Relaxed surfaces of BiGeTe3 (P-31m)

Miller indices refer to the conventional cell with roughly a = 7.4 Å, c = 8.2 Å. A slab's termination, or an adsorbate's site, needn't be the most stable one. Unless it was free, the lattice is the bulk crystal's, which may come from another functional.

A (0001) slab (2 Bi, 2 Ge and 6 Te atoms), relaxed in r2SCAN+rVV10:
10
Lattice="7.3587 0 0 -3.6793 6.3728 0 0 0 18.4806" pbc="T T F"
Te 4.901 0 7.231
Te 1.229 2.128 7.231
Te -2.451 4.245 7.231
Ge 0 0 8.037
Bi 3.679 2.124 9.24
Bi 0 4.249 9.24
Ge 0 0 10.443
Te 2.458 0 11.25
Te -1.229 2.128 11.25
Te 2.451 4.245 11.25

A (0001) slab with H added as an adsorbate (2 Bi, 2 Ge, 1 H and 6 Te atoms), relaxed in r2SCAN+rVV10 with the first 6 atoms held:
11
Lattice="7.3587 0 0 -3.6793 6.3728 0 0 0 18.4806" pbc="T T F"
Te 4.901 0 5.981
Te 1.229 2.128 5.981
Te -2.451 4.245 5.981
Ge 0 0 6.787
Bi 3.679 2.124 7.99
Bi 0 4.249 7.99
Ge 0.088 0.086 9.249
Te -1.241 2.24 10.012
Te -1.034 6.345 9.981
Te 2.563 4.253 10.2
H 4.208 3.753 10.532

A (0001) slab with H added as an adsorbate (2 Bi, 2 Ge, 1 H and 6 Te atoms), relaxed in r2SCAN+rVV10 with the first 6 atoms held:
11
Lattice="7.3587 0 0 -3.6793 6.3728 0 0 0 18.4806" pbc="T T F"
Te 4.901 0 5.981
Te 1.229 2.128 5.981
Te -2.451 4.245 5.981
Ge 0 0 6.787
Bi 3.679 2.124 7.99
Bi 0 4.249 7.99
Ge 7.266 0.003 9.222
Te 6.058 2.161 9.973
Te 2.38 4.217 9.973
Te 2.188 0.026 10.513
H 1.269 0.141 11.94

A (0001) slab with H added as an adsorbate (2 Bi, 2 Ge, 1 H and 6 Te atoms, net moment 0.6 μB), relaxed in r2SCAN+rVV10 with the first 6 atoms held:
11
Lattice="7.3587 0 0 -3.6793 6.3728 0 0 0 18.4806" pbc="T T F"
Te 4.901 0 5.981
Te 1.229 2.128 5.981
Te -2.451 4.245 5.981
Ge 0 0 6.787
Bi 3.679 2.124 7.99
Bi 0 4.249 7.99
Te 2.608 0 10.01
Te -1.3 2.253 10.007
Te 2.378 4.119 10.006
Ge 0.004 0 10.219
H 0.004 0 11.765

A (0001) slab with H added as an adsorbate (2 Bi, 2 Ge, 1 H and 6 Te atoms, net moment 1 μB), relaxed in r2SCAN+rVV10 with the first 6 atoms held:
11
Lattice="7.3587 0 0 -3.6793 6.3728 0 0 0 18.4806" pbc="T T F"
Te 4.901 0 5.981
Te 1.229 2.128 5.981
Te -2.451 4.245 5.981
Ge 0 0 6.787
Bi 3.679 2.124 7.99
Bi 0 4.249 7.99
Ge 0.023 0.03 9.215
Te -1.242 2.161 9.979
Te -1.169 6.37 9.963
Te 2.337 4.019 10.162
H 1.123 2.854 10.632

A (0001) slab (2 Bi, 2 Ge and 6 Te atoms), relaxed in HSE06+D4 with the first 6 atoms held:
10
Lattice="7.3587 0 0 -3.6793 6.3728 0 0 0 18.4806" pbc="T T F"
Te 4.901 0 5.981
Te 1.229 2.128 5.981
Te -2.451 4.245 5.981
Ge 0 0 6.787
Bi 3.679 2.124 7.99
Bi 0 4.249 7.99
Ge 0 0 9.177
Te 2.458 0 9.965
Te -1.229 2.129 9.965
Te 2.45 4.244 9.965

A (0001) slab with H added as an adsorbate (2 Bi, 2 Ge, 1 H and 6 Te atoms), relaxed in HSE06+D4 with the first 6 atoms held:
11
Lattice="7.3587 0 0 -3.6793 6.3728 0 0 0 18.4806" pbc="T T F"
Te 4.901 0 5.981
Te 1.229 2.128 5.981
Te -2.451 4.245 5.981
Ge 0 0 6.787
Bi 3.679 2.124 7.99
Bi 0 4.249 7.99
Ge 0.128 0.168 9.236
Te -1.287 2.281 9.972
Te -0.986 6.336 9.957
Te 2.492 4.411 10.166
H 4.032 3.601 10.368

A (0001) slab with H added as an adsorbate (2 Bi, 2 Ge, 1 H and 6 Te atoms, net moment 1 μB), relaxed in HSE06+D4 with the first 6 atoms held:
11
Lattice="7.3587 0 0 -3.6793 6.3728 0 0 0 18.4806" pbc="T T F"
Te 4.901 0 5.981
Te 1.229 2.128 5.981
Te -2.451 4.245 5.981
Ge 0 0 6.787
Bi 3.679 2.124 7.99
Bi 0 4.249 7.99
Ge 0.073 0.07 9.198
Te 2.538 0.015 9.966
Te -1.215 2.152 9.977
Te 2.688 4.266 10.231
H 4.158 4.095 11.096
